Relaxed point defects in WS2 (P63/mmc)

Each is one defect in a periodic cell, named by the atoms that it adds and removes. Nearby atoms may have rearranged, and its site needn't be the most stable one. Unless it was free, the lattice is the bulk crystal's, which may come from another functional.

One interstitial N atom (NS36W18, charge +1, atomic moments summing to 1.6 μB), loosely relaxed in r2SCAN+rVV10:
55
Lattice="9.5099 0 0 4.7549 8.2358 0 0 0 12.4916" pbc="T T T"
S 1.598 0.9 1.506
S 4.765 0.896 1.509
S 7.933 0.899 1.509
S 3.188 3.648 1.502
S 6.348 3.648 1.503
S 9.522 3.649 1.507
S 4.768 6.386 1.503
S 7.937 6.394 1.506
S 11.103 6.394 1.506
W 3.182 1.819 3.061
W 6.337 1.819 3.061
W 9.517 1.81 3.061
W 4.763 4.556 3.07
W 7.923 4.563 3.059
W 11.113 4.561 3.056
W 6.344 7.295 3.062
W 9.516 7.3 3.072
W 12.69 7.29 3.06
S 1.617 0.889 4.597
S 4.764 0.903 4.627
S 7.913 0.883 4.596
S 3.183 3.649 4.629
S 6.352 3.649 4.631
S 9.523 3.68 4.591
S 4.767 6.388 4.63
S 7.932 6.39 4.629
S 11.11 6.388 4.627
S 9.444 1.88 6.761
S 3.118 1.833 7.889
S 6.356 1.839 7.886
S 4.742 4.586 7.879
S 7.935 4.561 7.888
S 11.062 4.554 7.891
S 9.497 7.33 7.863
S 6.318 7.368 7.889
S 12.685 7.357 7.888
N 9.511 1.838 8.402
W 4.748 0.926 9.43
W 3.158 3.667 9.441
W 6.335 3.675 9.438
W 4.755 6.426 9.44
W 7.919 6.419 9.433
W 11.083 6.421 9.429
W 1.563 0.937 9.5
W 7.937 0.937 9.486
W 9.507 3.652 9.495
S 3.174 1.839 11.012
S 6.319 1.836 11
S 4.745 4.587 10.993
S 7.911 4.594 11.005
S 11.09 4.596 11.008
S 6.342 7.321 11.011
S 9.5 7.331 10.985
S 12.66 7.322 11.001
S 9.494 1.836 11.092

One interstitial N atom (NS36W18, atomic moments summing to 0.7 μB), loosely relaxed in r2SCAN+rVV10:
55
Lattice="9.5099 0 0 4.7549 8.2358 0 0 0 12.4916" pbc="T T T"
S 1.581 0.882 1.495
S 4.744 0.882 1.502
S 7.911 0.882 1.494
S 3.168 3.629 1.497
S 6.326 3.628 1.497
S 9.501 3.634 1.495
S 4.746 6.367 1.497
S 7.92 6.379 1.494
S 11.08 6.379 1.493
W 9.496 1.79 3.049
W 7.902 4.548 3.047
W 11.093 4.547 3.046
W 6.331 7.278 3.049
W 12.664 7.277 3.048
W 3.159 1.798 3.057
W 6.323 1.796 3.055
W 4.743 4.537 3.064
W 9.496 7.284 3.063
S 1.588 0.863 4.591
S 4.746 0.885 4.623
S 7.901 0.863 4.59
S 3.159 3.63 4.624
S 6.335 3.627 4.623
S 9.501 3.659 4.571
S 4.746 6.375 4.619
S 7.912 6.373 4.621
S 11.089 6.373 4.62
S 9.52 2.102 6.771
S 3.13 1.842 7.897
S 6.391 1.84 7.899
S 4.763 4.593 7.884
S 7.953 4.57 7.898
S 11.082 4.576 7.901
S 9.516 7.34 7.874
S 6.329 7.383 7.894
S 12.706 7.383 7.894
N 9.517 1.824 8.414
W 4.763 0.939 9.437
W 3.175 3.68 9.444
W 6.358 3.679 9.445
W 4.768 6.435 9.445
W 7.93 6.432 9.439
W 11.109 6.433 9.439
W 1.573 0.953 9.509
W 7.957 0.952 9.508
W 9.522 3.651 9.505
S 6.33 1.848 11.016
S 3.191 1.852 11.017
S 4.764 4.594 10.997
S 7.93 4.605 11.012
S 11.108 4.606 11.013
S 6.354 7.327 11.016
S 9.516 7.34 10.988
S 12.681 7.326 11.015
S 9.516 1.847 11.111

One interstitial N atom (NS36W18, charge +1), loosely relaxed in HSE06:
55
Lattice="9.5099 0 0 4.7549 8.2358 0 0 0 12.4916" pbc="T T T"
S 1.581 0.942 1.547
S 7.921 0.941 1.546
S 3.173 3.681 1.541
S 6.332 3.681 1.541
S 9.506 3.693 1.542
S 4.751 6.428 1.547
S 7.919 6.439 1.541
S 11.092 6.438 1.54
S 4.749 0.939 1.552
W 3.16 1.852 3.089
W 6.331 1.851 3.087
W 9.501 1.854 3.083
W 4.748 4.594 3.085
W 7.905 4.607 3.073
W 11.099 4.606 3.071
W 6.331 7.342 3.085
W 9.502 7.34 3.087
W 12.673 7.34 3.083
S 1.579 0.936 4.622
S 4.751 0.938 4.629
S 7.919 0.935 4.62
S 3.166 3.689 4.625
S 6.338 3.687 4.625
S 9.506 3.725 4.582
S 4.751 6.428 4.627
S 7.917 6.433 4.625
S 11.095 6.431 4.625
S 9.518 2.401 6.974
S 3.13 1.768 7.891
S 6.376 1.764 7.894
S 4.758 4.54 7.876
S 7.859 4.585 7.86
S 11.166 4.596 7.864
S 6.315 7.309 7.891
S 9.513 7.282 7.873
S 12.708 7.312 7.903
N 9.512 1.605 8.394
W 9.523 3.538 9.302
W 4.754 0.874 9.421
W 3.183 3.616 9.406
W 6.342 3.613 9.406
W 4.766 6.368 9.44
W 7.91 6.385 9.413
W 11.117 6.384 9.42
W 1.579 0.849 9.488
W 7.942 0.86 9.491
S 7.969 4.506 10.886
S 11.059 4.504 10.892
S 3.179 1.796 10.976
S 6.324 1.791 10.976
S 9.516 1.808 11.033
S 4.761 4.517 10.959
S 6.354 7.251 11.002
S 9.508 7.268 10.953
S 12.677 7.258 10.997

One interstitial N atom (NS36W18, atomic moments summing to 0.7 μB), loosely relaxed in HSE06:
55
Lattice="9.5099 0 0 4.7549 8.2358 0 0 0 12.4916" pbc="T T T"
S 1.578 0.883 1.513
S 4.743 0.882 1.52
S 7.911 0.882 1.512
S 3.167 3.628 1.516
S 6.325 3.627 1.516
S 9.5 3.632 1.513
S 4.745 6.367 1.515
S 7.918 6.378 1.512
S 11.079 6.378 1.512
W 7.903 4.546 3.046
W 11.089 4.545 3.045
W 6.329 7.279 3.047
W 12.662 7.278 3.046
W 3.156 1.795 3.055
W 6.322 1.793 3.053
W 9.494 1.789 3.05
W 4.742 4.537 3.061
W 9.494 7.283 3.06
S 1.586 0.864 4.575
S 4.745 0.885 4.599
S 7.901 0.864 4.575
S 3.158 3.63 4.599
S 6.334 3.627 4.599
S 9.5 3.657 4.556
S 4.745 6.375 4.595
S 7.911 6.373 4.596
S 11.088 6.373 4.595
S 9.523 2.1 6.791
S 3.132 1.842 7.92
S 6.391 1.841 7.922
S 4.764 4.594 7.909
S 7.953 4.572 7.919
S 11.085 4.577 7.921
S 9.517 7.341 7.898
S 6.331 7.383 7.918
S 12.706 7.382 7.919
N 9.518 1.824 8.415
W 4.764 0.94 9.439
W 3.177 3.681 9.446
W 6.36 3.68 9.448
W 4.77 6.437 9.448
W 7.931 6.431 9.441
W 11.11 6.433 9.441
W 1.571 0.955 9.509
W 7.962 0.954 9.507
W 9.524 3.649 9.499
S 6.332 1.848 10.997
S 3.191 1.852 10.998
S 4.765 4.594 10.979
S 7.933 4.605 10.993
S 11.107 4.606 10.993
S 6.356 7.329 10.997
S 9.517 7.34 10.97
S 12.682 7.328 10.996
S 9.517 1.85 11.09

One interstitial N atom (NS36W18, charge -1), loosely relaxed in HSE06:
55
Lattice="9.5099 0 0 4.7549 8.2358 0 0 0 12.4916" pbc="T T T"
S 1.576 0.89 1.498
S 4.744 0.886 1.499
S 7.913 0.889 1.498
S 3.163 3.638 1.502
S 6.325 3.637 1.503
S 9.499 3.637 1.496
S 4.743 6.377 1.503
S 7.917 6.382 1.498
S 11.08 6.383 1.499
W 3.158 1.799 3.033
W 6.322 1.798 3.034
W 9.494 1.801 3.042
W 4.74 4.545 3.044
W 11.079 4.549 3.032
W 7.911 4.551 3.031
W 6.33 7.289 3.033
W 9.493 7.29 3.043
W 12.66 7.29 3.034
S 1.596 0.875 4.558
S 4.744 0.89 4.584
S 7.896 0.878 4.561
S 3.154 3.632 4.583
S 6.335 3.63 4.582
S 9.499 3.664 4.557
S 4.743 6.385 4.582
S 7.911 6.377 4.582
S 11.084 6.379 4.583
S 9.537 1.869 6.773
S 3.119 1.839 7.934
S 6.404 1.839 7.932
S 4.766 4.6 7.916
S 7.976 4.555 7.935
S 11.061 4.554 7.935
S 9.515 7.34 7.914
S 6.332 7.399 7.934
S 12.706 7.396 7.932
N 9.521 1.853 8.439
W 4.766 0.946 9.451
W 1.562 0.959 9.536
W 7.971 0.959 9.529
W 9.521 3.643 9.536
W 3.176 3.682 9.453
W 6.364 3.681 9.455
W 4.769 6.444 9.456
W 7.928 6.426 9.456
W 11.113 6.428 9.452
S 3.198 1.86 11.01
S 6.329 1.854 11.007
S 4.765 4.597 10.982
S 7.923 4.608 11.011
S 11.119 4.608 11.009
S 6.355 7.327 11.012
S 9.518 7.341 10.976
S 12.681 7.326 11.008
S 9.515 1.848 11.124

One interstitial N atom (NS36W18, charge -3), loosely relaxed in HSE06:
55
Lattice="9.5099 0 0 4.7549 8.2358 0 0 0 12.4916" pbc="T T T"
N 4.701 7.877 0.049
S 4.721 6.856 1.235
S 4.742 1.045 1.645
S 1.59 1.068 1.628
S 7.885 1.07 1.64
S 9.503 3.78 1.63
S 7.893 6.503 1.607
S 11.094 6.509 1.611
S 3.214 3.822 1.664
S 6.281 3.814 1.671
W 6.249 7.423 3.109
W 9.486 7.428 3.142
W 12.712 7.425 3.124
W 3.157 1.949 3.19
W 9.495 1.95 3.166
W 6.311 1.951 3.2
W 7.905 4.671 3.172
W 11.086 4.677 3.167
W 4.755 4.694 3.294
S 1.558 1.003 4.689
S 4.735 1.001 4.71
S 7.924 1.011 4.694
S 3.141 3.766 4.742
S 9.505 3.777 4.709
S 7.89 6.528 4.666
S 11.085 6.526 4.672
S 4.743 6.557 4.723
S 6.366 3.768 4.751
S 3.181 1.713 7.8
S 6.362 1.708 7.805
S 9.52 1.696 7.8
S 7.934 4.447 7.778
S 11.112 4.45 7.776
S 4.768 4.453 7.793
S 6.344 7.212 7.776
S 9.524 7.219 7.762
S 12.707 7.217 7.77
W 1.601 0.791 9.342
W 4.774 0.795 9.329
W 6.36 3.549 9.333
W 9.527 3.544 9.313
W 3.187 3.552 9.33
W 4.769 6.3 9.325
W 7.944 6.297 9.29
W 11.122 6.305 9.283
W 7.951 0.78 9.353
S 3.186 1.712 10.873
S 6.352 1.709 10.876
S 9.529 1.717 10.88
S 4.768 4.464 10.869
S 7.946 4.472 10.854
S 11.103 4.478 10.853
S 6.355 7.189 10.872
S 9.528 7.19 10.853
S 12.71 7.191 10.901

One interstitial Ag atom (AgS36W18, charge +1), relaxed in r2SCAN+rVV10:
55
Lattice="9.5099 0 0 4.7549 8.2358 0 0 0 12.4916" pbc="T T T"
S 1.6 0.904 1.717
S 4.75 0.898 1.665
S 7.894 0.908 1.719
S 3.17 3.635 1.664
S 6.33 3.635 1.665
S 9.503 3.629 1.661
S 4.75 6.353 1.716
S 7.912 6.386 1.66
S 11.095 6.386 1.66
W 3.178 1.813 3.24
W 6.31 1.813 3.243
W 4.744 4.526 3.242
W 7.915 4.548 3.219
W 11.085 4.547 3.217
W 9.5 7.294 3.217
W 9.499 1.813 3.253
W 6.339 7.287 3.252
W 12.66 7.287 3.251
S 1.589 0.896 4.798
S 4.747 0.885 4.794
S 7.909 0.895 4.799
S 3.158 3.639 4.793
S 6.342 3.641 4.796
S 9.505 3.649 4.785
S 4.748 6.37 4.799
S 7.931 6.376 4.785
S 11.076 6.374 4.784
S 3.188 1.824 7.694
S 6.333 1.823 7.693
S 9.517 1.829 7.678
S 4.76 4.55 7.693
S 7.922 4.558 7.682
S 11.107 4.561 7.684
S 6.356 7.304 7.679
S 9.516 7.314 7.684
S 12.676 7.303 7.68
W 1.605 0.912 9.227
W 7.926 0.912 9.225
W 9.52 3.673 9.235
W 4.766 6.386 9.225
W 7.953 6.386 9.235
W 11.086 6.386 9.237
W 4.765 0.905 9.261
W 3.179 3.652 9.26
W 6.35 3.651 9.259
S 3.17 1.813 10.818
S 6.353 1.813 10.817
S 9.515 1.847 10.76
S 4.761 4.569 10.817
S 7.934 4.564 10.813
S 11.095 4.564 10.813
S 6.369 7.292 10.761
S 9.514 7.301 10.813
S 12.665 7.294 10.759
Ag 14.256 8.224 12.485

One interstitial Ag atom (AgS36W18, charge -1), relaxed in r2SCAN+rVV10:
55
Lattice="9.5099 0 0 4.7549 8.2358 0 0 0 12.4916" pbc="T T T"
Ag 14.255 8.231 -0.001
S 1.608 0.92 1.712
S 4.756 0.922 1.677
S 7.901 0.914 1.716
S 3.187 3.647 1.682
S 6.317 3.644 1.687
S 9.504 3.644 1.669
S 4.747 6.383 1.707
S 7.914 6.397 1.675
S 11.087 6.396 1.677
W 11.093 4.545 3.23
W 7.91 4.552 3.232
W 9.491 7.326 3.234
W 3.187 1.829 3.27
W 6.32 1.823 3.274
W 9.505 1.825 3.257
W 4.747 4.567 3.279
W 6.334 7.312 3.258
W 12.668 7.308 3.263
S 1.584 0.913 4.818
S 4.752 0.899 4.821
S 7.924 0.909 4.823
S 3.168 3.659 4.821
S 6.333 3.657 4.818
S 9.505 3.661 4.792
S 4.753 6.408 4.826
S 7.93 6.386 4.795
S 11.068 6.383 4.794
S 6.335 1.85 7.689
S 9.512 1.827 7.659
S 3.197 1.853 7.691
S 4.76 4.575 7.693
S 7.931 4.579 7.668
S 11.096 4.576 7.664
S 6.341 7.328 7.662
S 9.511 7.336 7.664
S 12.68 7.323 7.666
W 1.597 0.928 9.223
W 7.931 0.924 9.226
W 9.518 3.667 9.207
W 4.76 6.411 9.228
W 7.944 6.414 9.212
W 11.077 6.407 9.214
W 4.774 0.91 9.251
W 3.171 3.691 9.255
W 6.354 3.684 9.253
S 3.178 1.84 10.808
S 6.351 1.839 10.81
S 9.519 1.851 10.779
S 4.76 4.592 10.816
S 7.948 4.591 10.799
S 11.078 4.588 10.803
S 6.363 7.324 10.77
S 9.509 7.314 10.808
S 12.655 7.315 10.769

One interstitial Ag atom (AgS36W18, atomic moments summing to 0.8 μB), relaxed in r2SCAN+rVV10:
55
Lattice="9.5099 0 0 4.7549 8.2358 0 0 0 12.4916" pbc="T T T"
S 1.603 0.903 1.714
S 4.751 0.9 1.67
S 7.896 0.9 1.715
S 3.176 3.631 1.671
S 6.322 3.629 1.674
S 9.502 3.626 1.663
S 4.746 6.358 1.709
S 7.911 6.381 1.665
S 11.089 6.381 1.666
W 7.911 4.541 3.223
W 11.087 4.537 3.221
W 9.494 7.298 3.223
W 3.181 1.811 3.254
W 6.314 1.808 3.257
W 9.5 1.808 3.253
W 4.744 4.536 3.258
W 6.335 7.289 3.253
W 12.661 7.287 3.254
S 1.585 0.894 4.806
S 4.748 0.881 4.805
S 7.915 0.891 4.809
S 3.16 3.639 4.805
S 6.337 3.639 4.804
S 9.503 3.645 4.786
S 4.748 6.379 4.809
S 7.928 6.371 4.788
S 11.071 6.369 4.786
S 3.194 1.83 7.692
S 6.336 1.828 7.69
S 9.516 1.82 7.668
S 4.762 4.554 7.692
S 7.928 4.561 7.674
S 11.104 4.56 7.672
S 6.35 7.308 7.669
S 9.515 7.318 7.673
S 12.679 7.305 7.672
W 1.603 0.912 9.224
W 7.929 0.91 9.224
W 9.52 3.664 9.219
W 4.764 6.391 9.225
W 7.95 6.391 9.221
W 11.083 6.388 9.223
W 4.771 0.901 9.255
W 3.177 3.662 9.257
W 6.354 3.658 9.255
S 3.175 1.819 10.812
S 6.354 1.818 10.813
S 9.519 1.842 10.767
S 4.763 4.573 10.815
S 7.942 4.57 10.804
S 11.089 4.568 10.806
S 6.368 7.299 10.764
S 9.513 7.299 10.808
S 12.661 7.296 10.763
Ag 4.749 8.222 12.484

One interstitial Ag atom (AgS36W18, charge +1), relaxed in HSE06:
55
Lattice="9.5099 0 0 4.7549 8.2358 0 0 0 12.4916" pbc="T T T"
S 1.597 0.902 1.739
S 4.749 0.898 1.691
S 7.895 0.906 1.74
S 3.169 3.635 1.691
S 6.329 3.635 1.691
S 9.502 3.628 1.688
S 4.749 6.355 1.738
S 7.911 6.385 1.687
S 11.094 6.385 1.687
W 3.174 1.811 3.242
W 6.311 1.812 3.245
W 4.743 4.528 3.244
W 7.914 4.547 3.224
W 11.083 4.546 3.222
W 9.497 7.293 3.222
W 9.497 1.812 3.256
W 6.337 7.286 3.255
W 12.658 7.286 3.255
S 1.588 0.896 4.78
S 4.746 0.884 4.776
S 7.908 0.895 4.782
S 3.157 3.638 4.775
S 6.34 3.641 4.778
S 9.504 3.649 4.768
S 4.747 6.37 4.782
S 7.93 6.375 4.768
S 11.075 6.374 4.767
S 3.19 1.825 7.711
S 6.335 1.824 7.71
S 9.518 1.829 7.696
S 4.761 4.55 7.709
S 7.923 4.559 7.7
S 11.108 4.561 7.702
S 6.357 7.305 7.696
S 9.517 7.315 7.702
S 12.677 7.303 7.697
W 1.607 0.913 9.223
W 7.928 0.913 9.222
W 9.521 3.672 9.233
W 4.768 6.387 9.222
W 7.952 6.388 9.233
W 11.09 6.388 9.236
W 4.767 0.906 9.256
W 3.181 3.653 9.255
W 6.351 3.652 9.254
S 9.516 1.845 10.739
S 6.368 7.294 10.74
S 12.668 7.296 10.738
S 3.171 1.814 10.791
S 6.354 1.814 10.79
S 4.762 4.57 10.79
S 7.936 4.564 10.786
S 11.096 4.565 10.787
S 9.515 7.301 10.787
Ag 4.748 8.223 12.485

One interstitial Ag atom (AgS36W18, atomic moments summing to 0.8 μB), relaxed in HSE06:
55
Lattice="9.5099 0 0 4.7549 8.2358 0 0 0 12.4916" pbc="T T T"
S 1.6 0.9 1.736
S 4.75 0.9 1.697
S 7.897 0.897 1.737
S 3.175 3.63 1.698
S 6.32 3.628 1.7
S 9.501 3.625 1.691
S 4.744 6.36 1.731
S 7.91 6.38 1.693
S 11.088 6.379 1.694
W 7.909 4.539 3.228
W 11.085 4.535 3.227
W 9.491 7.297 3.229
W 3.177 1.809 3.257
W 6.314 1.806 3.26
W 9.498 1.806 3.257
W 4.743 4.536 3.261
W 6.333 7.288 3.257
W 12.66 7.286 3.259
S 1.584 0.893 4.79
S 4.748 0.88 4.787
S 7.913 0.891 4.792
S 3.159 3.638 4.787
S 6.335 3.638 4.787
S 9.502 3.644 4.77
S 4.747 6.378 4.793
S 7.927 6.37 4.771
S 11.069 6.367 4.769
S 3.196 1.832 7.708
S 6.338 1.829 7.707
S 9.517 1.821 7.684
S 4.763 4.556 7.708
S 7.929 4.562 7.691
S 11.105 4.561 7.69
S 6.351 7.309 7.686
S 9.516 7.319 7.691
S 12.681 7.306 7.688
W 1.605 0.913 9.219
W 4.773 0.902 9.249
W 7.932 0.911 9.22
W 6.355 3.66 9.249
W 9.521 3.663 9.216
W 4.766 6.393 9.221
W 7.949 6.393 9.218
W 11.087 6.39 9.221
W 3.18 3.664 9.25
S 9.52 1.84 10.745
S 6.367 7.302 10.742
S 12.664 7.298 10.741
S 3.177 1.82 10.784
S 6.355 1.819 10.785
S 4.764 4.574 10.787
S 7.944 4.571 10.777
S 11.089 4.569 10.78
S 9.514 7.3 10.781
Ag 4.75 8.221 12.485

One interstitial Ag atom (AgS36W18, charge -1), relaxed in HSE06:
55
Lattice="9.5099 0 0 4.7549 8.2358 0 0 0 12.4916" pbc="T T T"
S 1.604 0.916 1.735
S 4.755 0.921 1.703
S 7.902 0.91 1.738
S 3.186 3.645 1.708
S 6.315 3.642 1.713
S 9.502 3.641 1.698
S 4.744 6.386 1.729
S 7.912 6.395 1.703
S 11.085 6.394 1.706
W 7.908 4.55 3.238
W 11.091 4.541 3.236
W 9.488 7.324 3.239
W 3.184 1.826 3.273
W 6.32 1.82 3.277
W 9.502 1.821 3.261
W 4.745 4.568 3.281
W 6.331 7.31 3.263
W 12.666 7.306 3.268
S 1.583 0.911 4.802
S 4.751 0.898 4.803
S 7.922 0.906 4.806
S 3.168 3.657 4.803
S 6.331 3.654 4.799
S 9.504 3.658 4.775
S 4.751 6.407 4.811
S 7.928 6.385 4.778
S 11.065 6.381 4.776
S 9.514 1.829 7.674
S 3.2 1.855 7.709
S 6.337 1.852 7.707
S 4.761 4.578 7.709
S 7.934 4.582 7.686
S 11.096 4.578 7.682
S 6.343 7.33 7.678
S 9.512 7.338 7.682
S 12.682 7.324 7.683
W 1.598 0.93 9.217
W 4.777 0.912 9.246
W 7.933 0.926 9.221
W 3.174 3.695 9.249
W 6.356 3.686 9.248
W 9.519 3.667 9.205
W 4.763 6.414 9.224
W 7.944 6.416 9.208
W 11.08 6.409 9.211
S 6.362 7.328 10.748
S 12.66 7.319 10.748
S 3.18 1.842 10.779
S 6.353 1.841 10.782
S 9.521 1.849 10.757
S 4.762 4.595 10.787
S 7.95 4.594 10.772
S 11.079 4.59 10.777
S 9.51 7.315 10.782
Ag 14.257 8.232 12.49

One interstitial Fe atom (FeS36W18, charge +2, atomic moments summing to 3.8 μB), loosely relaxed in r2SCAN+rVV10:
55
Lattice="9.5099 0 0 4.7549 8.2358 0 0 0 12.4916" pbc="T T T"
Fe 3.202 1.834 0.447
S 1.527 0.876 1.626
S 4.826 0.896 1.64
S 7.93 0.925 1.63
S 3.193 3.729 1.633
S 6.356 3.667 1.622
S 9.516 3.667 1.614
S 4.767 6.403 1.63
S 7.935 6.406 1.616
S 11.104 6.411 1.617
W 3.172 1.828 3.199
W 9.505 1.843 3.19
W 6.357 1.85 3.197
W 4.785 4.574 3.196
W 7.932 4.576 3.176
W 11.082 4.578 3.182
W 6.352 7.303 3.191
W 9.509 7.3 3.185
W 12.683 7.319 3.181
S 1.592 0.917 4.744
S 4.763 0.916 4.742
S 7.937 0.916 4.748
S 3.176 3.665 4.739
S 9.517 3.668 4.749
S 4.762 6.411 4.748
S 11.105 6.408 4.745
S 6.363 3.671 4.758
S 7.936 6.403 4.753
S 6.342 1.831 7.747
S 9.483 1.83 7.747
S 4.755 4.581 7.746
S 11.074 4.582 7.746
S 6.325 7.301 7.747
S 9.503 7.303 7.747
S 3.158 1.827 7.751
S 7.916 4.573 7.765
S 12.668 7.315 7.762
W 1.544 0.895 9.287
W 4.78 0.897 9.288
W 7.917 0.915 9.321
W 3.163 3.698 9.288
W 6.331 3.66 9.319
W 9.507 3.66 9.319
W 4.748 6.404 9.32
W 7.919 6.41 9.319
W 11.088 6.406 9.321
S 3.153 1.825 10.746
S 6.328 1.823 10.874
S 9.497 1.822 10.873
S 4.741 4.572 10.875
S 7.915 4.572 10.879
S 11.085 4.575 10.878
S 6.325 7.316 10.873
S 9.501 7.317 10.877
S 12.668 7.315 10.884

One interstitial Fe atom (FeS36W18, atomic moments summing to 1.9 μB), loosely relaxed in r2SCAN+rVV10:
55
Lattice="9.5099 0 0 4.7549 8.2358 0 0 0 12.4916" pbc="T T T"
Fe 3.094 1.787 0.483
S 1.496 0.869 1.569
S 4.768 0.923 1.581
S 7.909 0.917 1.597
S 3.178 3.665 1.582
S 6.336 3.66 1.592
S 9.502 3.654 1.59
S 4.745 6.393 1.596
S 7.914 6.404 1.589
S 11.087 6.402 1.589
W 7.915 4.57 3.148
W 9.493 7.312 3.149
W 12.666 7.313 3.149
W 3.161 1.822 3.187
W 6.332 1.835 3.16
W 9.484 1.824 3.163
W 4.753 4.565 3.16
W 11.079 4.563 3.15
W 6.323 7.301 3.16
S 1.575 0.91 4.716
S 4.753 0.907 4.716
S 7.913 0.906 4.72
S 3.161 3.661 4.716
S 6.343 3.664 4.719
S 9.502 3.663 4.714
S 4.742 6.402 4.717
S 7.924 6.401 4.712
S 11.085 6.401 4.706
S 3.183 1.837 7.783
S 6.363 1.841 7.776
S 9.514 1.839 7.781
S 4.778 4.588 7.778
S 7.937 4.581 7.793
S 11.094 4.586 7.778
S 6.35 7.318 7.779
S 9.521 7.314 7.777
S 12.69 7.325 7.789
W 1.59 0.918 9.328
W 4.79 0.914 9.321
W 7.941 0.927 9.346
W 3.187 3.692 9.323
W 6.354 3.668 9.346
W 9.528 3.667 9.347
W 4.773 6.414 9.346
W 7.94 6.419 9.346
W 11.107 6.413 9.344
S 3.197 1.845 10.861
S 6.346 1.83 10.901
S 9.528 1.829 10.903
S 4.761 4.58 10.901
S 7.936 4.581 10.907
S 11.111 4.58 10.902
S 6.35 7.334 10.903
S 9.523 7.331 10.902
S 12.689 7.324 10.905

One interstitial Fe atom (FeS36W18, charge +1, atomic moments summing to 2.8 μB), loosely relaxed in r2SCAN+rVV10:
55
Lattice="9.5099 0 0 4.7549 8.2358 0 0 0 12.4916" pbc="T T T"
Fe 3.173 1.838 0.448
S 1.548 0.904 1.632
S 4.797 0.909 1.632
S 7.929 0.931 1.615
S 3.177 3.705 1.632
S 6.348 3.673 1.611
S 9.514 3.673 1.61
S 4.762 6.412 1.613
S 7.931 6.415 1.609
S 11.098 6.414 1.61
W 3.169 1.833 3.215
W 6.35 1.848 3.18
W 9.499 1.847 3.181
W 4.769 4.583 3.179
W 7.927 4.583 3.168
W 11.082 4.585 3.179
W 6.343 7.311 3.18
W 9.508 7.313 3.179
W 12.679 7.325 3.168
S 1.58 0.919 4.742
S 4.767 0.92 4.741
S 7.928 0.919 4.736
S 3.174 3.676 4.74
S 6.353 3.676 4.74
S 9.509 3.674 4.74
S 4.754 6.416 4.735
S 7.93 6.41 4.739
S 11.103 6.416 4.735
S 3.166 1.821 7.754
S 6.35 1.826 7.756
S 9.491 1.824 7.756
S 4.763 4.575 7.756
S 7.921 4.566 7.772
S 11.078 4.575 7.755
S 6.331 7.296 7.756
S 9.508 7.296 7.755
S 12.674 7.31 7.771
W 1.561 0.895 9.294
W 4.779 0.893 9.293
W 7.924 0.91 9.328
W 3.169 3.684 9.293
W 6.339 3.654 9.325
W 9.512 3.653 9.325
W 4.756 6.398 9.328
W 7.924 6.403 9.325
W 11.092 6.398 9.327
S 3.165 1.821 10.778
S 6.33 1.815 10.88
S 9.509 1.815 10.88
S 4.745 4.563 10.88
S 7.921 4.566 10.886
S 11.095 4.564 10.882
S 6.334 7.316 10.88
S 9.506 7.315 10.882
S 12.674 7.309 10.889
